Relaxed surfaces of CsBa4Ge5 (Cmcm)

Miller indices refer to the conventional cell with roughly a = 5.1 Å, b = 62.3 Å, c = 4.2 Å. A slab's termination, or an adsorbate's site, needn't be the most stable one. Unless it was free, the lattice is the bulk crystal's, which may come from another functional.

A (010) slab (8 Ba, 2 Cs and 10 Ge atoms, net moment 0.7 μB), relaxed in r2SCAN+rVV10:
20
Lattice="4.2214 0 0 0 5.1388 0 0 0 44.7748" pbc="T T F"
Cs 1.055 0 8.143
Ge 3.166 2.569 9.74
Ge 1.055 2.569 11.22
Ba 3.166 0 12.008
Ba 1.055 2.569 14.774
Ge 3.166 0 15.659
Ge 1.055 0 17.203
Ba 3.166 2.569 18.057
Ba 1.055 0 20.743
Ge 3.166 2.569 21.615
Ge 1.055 2.569 23.159
Ba 3.166 0 24.031
Ba 1.055 2.569 26.717
Ge 3.166 0 27.572
Ge 1.055 0 29.116
Ba 3.166 2.569 30.001
Ba 1.055 0 32.767
Ge 3.166 2.569 33.555
Ge 1.055 2.569 35.035
Cs 3.166 0 36.632

A (010) slab with Ba2CsGe beyond the crystal's formula (14 Ba, 4 Cs and 16 Ge atoms, net moment 1.8 μB), relaxed in r2SCAN+rVV10:
34
Lattice="4.2214 0 0 0 5.1388 0 0 0 68.0601" pbc="T T F"
Cs 3.166 0 7.459
Ba 1.055 2.569 10.919
Ge 3.166 0 11.808
Ge 1.055 0 13.36
Ba 3.166 2.569 14.217
Ba 1.055 0 16.898
Ge 3.166 2.569 17.775
Ge 1.055 2.569 19.318
Ba 3.166 0 20.188
Ba 1.055 2.569 22.876
Ge 3.166 0 23.73
Ge 1.055 0 25.274
Ba 3.166 2.569 26.16
Ba 1.055 0 28.929
Ge 3.166 2.569 29.711
Ge 1.055 2.569 31.198
Cs 3.166 0 32.754
Cs 1.055 2.569 35.307
Ge 3.166 0 36.862
Ge 1.055 0 38.349
Ba 3.166 2.569 39.131
Ba 1.055 0 41.9
Ge 3.166 2.569 42.786
Ge 1.055 2.569 44.33
Ba 3.166 0 45.184
Ba 1.055 2.569 47.872
Ge 3.166 0 48.742
Ge 1.055 0 50.285
Ba 3.166 2.569 51.163
Ba 1.055 0 53.843
Ge 3.166 2.569 54.701
Ge 1.055 2.569 56.252
Ba 3.166 0 57.141
Cs 1.055 2.569 60.601

A (010) slab with Cs2 beyond the crystal's formula (16 Ba, 6 Cs and 20 Ge atoms, net moment 1 μB), relaxed in r2SCAN+rVV10:
42
Lattice="6.6504 0 0 1.2912 6.5239 0 0 0 49.8688" pbc="T T F"
Cs 5.967 0.832 6.546
Cs 2.653 0.818 10.629
Cs 6.625 4.08 10.629
Ge 5.979 0.818 12.261
Ge 3.299 4.08 12.282
Ge 4.641 2.446 13.754
Ge 1.957 5.713 13.754
Ba 1.311 2.447 14.545
Ba 5.287 5.713 14.545
Ba 4.64 2.447 17.315
Ba 1.959 5.71 17.315
Ge 1.314 2.448 18.204
Ge 5.285 5.71 18.204
Ge 2.654 0.817 19.745
Ge 6.625 4.079 19.745
Ba 5.979 0.817 20.607
Ba 3.3 4.079 20.606
Ba 2.655 0.816 23.286
Ba 6.626 4.077 23.286
Ge 5.98 0.816 24.164
Ge 3.301 4.077 24.164
Ge 4.641 2.446 25.705
Ge 1.961 5.708 25.704
Ba 1.316 2.446 26.582
Ba 5.286 5.708 26.582
Ba 4.642 2.445 29.262
Ba 1.962 5.707 29.262
Ge 1.317 2.445 30.123
Ge 5.287 5.707 30.123
Ge 2.656 0.814 31.665
Ge 6.627 4.076 31.665
Ba 5.982 0.814 32.554
Ba 3.302 4.077 32.554
Ba 2.655 0.811 35.324
Ba 6.63 4.077 35.324
Ge 5.984 0.811 36.115
Ge 3.301 4.078 36.115
Ge 4.643 2.444 37.587
Ge 1.963 5.706 37.608
Cs 1.317 2.444 39.24
Cs 5.289 5.706 39.24
Cs 1.974 5.692 43.323

A (010) slab with Ba6Ge6 beyond the crystal's formula (14 Ba, 2 Cs and 16 Ge atoms, net moment 0.6 μB), relaxed in r2SCAN+rVV10:
32
Lattice="4.2214 0 0 0 5.1388 0 0 0 62.5316" pbc="T T F"
Ba 1.055 0 8.17
Ge 3.166 2.569 9.037
Ge 1.055 2.569 10.576
Ba 3.166 0 11.46
Ba 1.055 2.569 14.136
Ge 3.166 0 15.002
Ge 1.055 0 16.546
Ba 3.166 2.569 17.423
Ba 1.055 0 20.109
Ge 3.166 2.569 20.962
Ge 1.055 2.569 22.506
Ba 3.166 0 23.393
Ba 1.055 2.569 26.163
Ge 3.166 0 26.944
Ge 1.055 0 28.43
Cs 3.166 2.569 29.988
Cs 1.055 0 32.544
Ge 3.166 2.569 34.101
Ge 1.055 2.569 35.588
Ba 3.166 0 36.369
Ba 1.055 2.569 39.138
Ge 3.166 0 40.026
Ge 1.055 0 41.57
Ba 3.166 2.569 42.423
Ba 1.055 0 45.109
Ge 3.166 2.569 45.985
Ge 1.055 2.569 47.53
Ba 3.166 0 48.395
Ba 1.055 2.569 51.071
Ge 3.166 0 51.955
Ge 1.055 0 53.495
Ba 3.166 2.569 54.362
